Relaxed crystal structures

CaRu2O5 (Immm), relaxed in r2SCAN:
{"group": "Immm", "cell": {"a": 3.131, "b": 5.091, "c": 10.532}, "sites": [["Ca", "2a", 0, 0, 0], ["Ru", "4j", 0.5, 0, 0.3214], ["O", "2d", 0.5, 0, 0.5], ["O", "8l", 0, 0.2609, 0.3419]]}

CaRu2O5 (Cmcm), relaxed in r2SCAN:
{"group": "Cmcm", "cell": {"a": 3.122, "b": 10.12, "c": 11.83}, "sites": [["Ca", "4c", 0, 0.9553, 0.25], ["Ru", "8f", 0, 0.1986, 0.1022], ["O", "4c", 0, 0.2843, 0.25], ["O", "8f", 0, 0.5844, 0.1348], ["O", "8f", 0, 0.8253, 0.0632]]}

CaRu2O5 (P42/mnm), relaxed in r2SCAN:
{"group": "P4_2/mnm", "cell": {"a": 10.993, "c": 3.112}, "sites": [["Ca", "4f", 0.1559, 0.1559, 0], ["Ru", "8i", 0.933, 0.3021, 0], ["O", "8i", 0.9975, 0.2063, 0.5], ["O", "8i", 0.0952, 0.3812, 0], ["O", "4g", 0.7727, 0.2273, 0]]}

CaRu2O5 (Pnma), relaxed in r2SCAN:
{"group": "Pbnm", "cell": {"a": 5.188, "b": 5.511, "c": 12.031}, "sites": [["Ca", "4c", 0.986, 0.1963, 0.25], ["Ru", "8d", -0.0163, 0.6319, 0.0863], ["O", "4c", 0.0962, 0.6098, 0.25], ["O", "8d", 0.6955, 0.4248, 0.1312], ["O", "8d", 0.1797, 0.3175, 0.0603]]}

CaTi2O5 (Pnma), no spin, relaxed in r2SCAN:
{"group": "Pbnm", "cell": {"a": 5.158, "b": 5.601, "c": 11.926}, "sites": [["Ca", "4c", 0.9842, 0.2321, 0.25], ["Ti", "8d", -0.0009, 0.6998, 0.0914], ["O", "4c", 0.0874, 0.6394, 0.25], ["O", "8d", 0.6961, 0.4489, 0.1296], ["O", "8d", 0.1741, 0.3419, 0.0578]]}

CaRu2O5 (Pbam), relaxed in r2SCAN:
{"group": "Pbam", "cell": {"a": 6.94, "b": 8.651, "c": 6.14}, "sites": [["Ca", "4g", 0.115, 0.1687, 0], ["Ru", "4f", 0, 0.5, 0.246], ["Ru", "4h", 0.4156, 0.3403, 0.5], ["O", "4e", 0, 0, 0.2918], ["O", "4g", 0.1683, 0.4394, 0], ["O", "4h", 0.1505, 0.4063, 0.5], ["O", "8i", 0.3699, 0.1989, 0.2564]]}

CaRu2O5 (Cmc21), relaxed in r2SCAN:
{"group": "Cmc2_1", "cell": {"a": 12.304, "b": 5.218, "c": 5.303}, "sites": [["Ca", "4a", 0, 0.7417, 0.195], ["Ru", "8b", 0.1627, 0.7377, 0.6451], ["O", "4a", 0, 0.8465, 0.6082], ["O", "8b", 0.1159, 0.4477, 0.4287], ["O", "8b", 0.1941, 0.9049, 0.2789]]}

CaRu2O5 (P21/c), relaxed in r2SCAN:
{"group": "P2_1/c", "cell": {"a": 24.78, "b": 5.088, "c": 5.525, "beta": 91.96}, "sites": [["Ca", "4e", 0.2652, 0.9788, 0.897], ["Ca", "4e", 0.4211, 0.0207, 0.0539], ["Ru", "2a", 0, 0, 0], ["Ru", "2d", 0.5, 0, 0.5], ["Ru", "4e", 0.097, 0.0075, 0.6844], ["Ru", "4e", 0.1835, 0.9863, 0.4514], ["Ru", "4e", 0.3419, 0.001, 0.4739], ["O", "4e", 0.0252, 0.6749, 0.1925], ["O", "4e", 0.0713, 0.1801, -0.0114], ["O", "4e", 0.1157, 0.6831, 0.8816], ["O", "4e", 0.1677, 0.1856, 0.7574], ["O", "4e", 0.2084, 0.697, 0.6645], ["O", "4e", 0.2634, 0.0969, 0.4892], ["O", "4e", 0.3301, 0.6857, 0.6671], ["O", "4e", 0.3573, 0.1864, 0.7804], ["O", "4e", 0.4215, 0.9123, 0.4628], ["O", "4e", 0.4857, 0.1852, 0.8026]]}

CaRu2O5 (C2/c), relaxed in r2SCAN:
{"group": "C2/c", "cell": {"a": 12.189, "b": 5.339, "c": 5.405, "beta": 99.92}, "sites": [["Ca", "4e", 0, 0.2472, 0.25], ["Ru", "8f", 0.1635, 0.2318, 0.8317], ["O", "4e", 0, 0.3422, 0.75], ["O", "8f", 0.1184, 0.9656, 0.0335], ["O", "8f", 0.1887, 0.4369, 0.1497]]}

CaRu2O5 (P21/c), relaxed in r2SCAN:
{"group": "P2_1/c", "cell": {"a": 24.386, "b": 5.146, "c": 5.51, "beta": 91.32}, "sites": [["Ca", "4e", 0.2182, 0.9818, 0.0394], ["Ca", "4e", 0.3755, 0.0169, 0.1826], ["Ru", "4e", 0.0492, 0.0059, 0.839], ["Ru", "4e", 0.1363, 0.9868, 0.597], ["Ru", "4e", 0.2968, 0.0004, 0.6107], ["Ru", "4e", 0.4576, 0.0158, 0.625], ["O", "4e", 0.0248, 0.167, 0.1529], ["O", "4e", 0.0671, 0.6775, 0.0306], ["O", "4e", 0.1215, 0.1811, 0.9089], ["O", "4e", 0.161, 0.697, 0.8084], ["O", "4e", 0.2169, 0.0944, 0.6276], ["O", "4e", 0.2837, 0.6878, 0.8063], ["O", "4e", 0.31, 0.3124, 0.4154], ["O", "4e", 0.3766, 0.9072, 0.5938], ["O", "4e", 0.4338, 0.3063, 0.4148], ["O", "4e", 0.4704, 0.823, 0.3089]]}

CaTi2O5 (P42/mnm), no spin, relaxed in r2SCAN:
{"group": "P4_2/mnm", "cell": {"a": 11.177, "c": 2.954}, "sites": [["Ca", "4f", 0.1589, 0.1589, 0], ["Ti", "8i", 0.9289, 0.2994, 0], ["O", "8i", 0.9959, 0.2054, 0.5], ["O", "8i", 0.0963, 0.3778, 0], ["O", "4g", 0.7736, 0.2264, 0]]}

CaRu2O5 (P42/mnm), relaxed in HSE06:
{"group": "P4_2/mnm", "cell": {"a": 10.969, "c": 3.095}, "sites": [["Ca", "4f", 0.1546, 0.1546, 0], ["Ru", "8i", 0.9323, 0.3023, 0], ["O", "8i", 0.9957, 0.2064, 0.5], ["O", "8i", 0.0947, 0.3801, 0], ["O", "4g", 0.7718, 0.2282, 0]]}

CaRu2O5 (Pnma), relaxed in HSE06:
{"group": "Pbnm", "cell": {"a": 5.195, "b": 5.472, "c": 12.043}, "sites": [["Ca", "4c", 0.9877, 0.19, 0.25], ["Ru", "8d", -0.0177, 0.6296, 0.0868], ["O", "4c", 0.0945, 0.6096, 0.25], ["O", "8d", 0.6992, 0.4204, 0.1309], ["O", "8d", 0.1799, 0.323, 0.0595]]}

CaRu2O5 (Pnma), relaxed in r2SCAN:
{"group": "Pnma", "cell": {"a": 7.15, "b": 9.705, "c": 5.176}, "sites": [["Ca", "4c", 0.2507, 0.25, 0.2089], ["Ru", "8d", 0.0825, 0.5607, 0.252], ["O", "4c", 0.3792, 0.25, 0.6518], ["O", "8d", 0.022, 0.1147, 0.4019], ["O", "8d", 0.1646, 0.0501, 0.9363]]}

CaRu2O5 (Pnma), no spin, relaxed in r2SCAN:
{"group": "Pnma", "cell": {"a": 7.146, "b": 9.646, "c": 5.165}, "sites": [["Ca", "4c", 0.2523, 0.25, 0.2119], ["Ru", "8d", 0.0835, 0.5624, 0.2508], ["O", "4c", 0.3816, 0.25, 0.6599], ["O", "8d", 0.0233, 0.1141, 0.404], ["O", "8d", 0.1647, 0.0471, 0.9347]]}

CaRu2O5 (Pnma), no spin, relaxed in r2SCAN:
{"group": "Pbnm", "cell": {"a": 5.179, "b": 5.49, "c": 12.051}, "sites": [["Ca", "4c", 0.987, 0.1928, 0.25], ["Ru", "8d", -0.0168, 0.6295, 0.0865], ["O", "4c", 0.096, 0.6084, 0.25], ["O", "8d", 0.696, 0.4198, 0.1307], ["O", "8d", 0.1811, 0.3171, 0.0602]]}
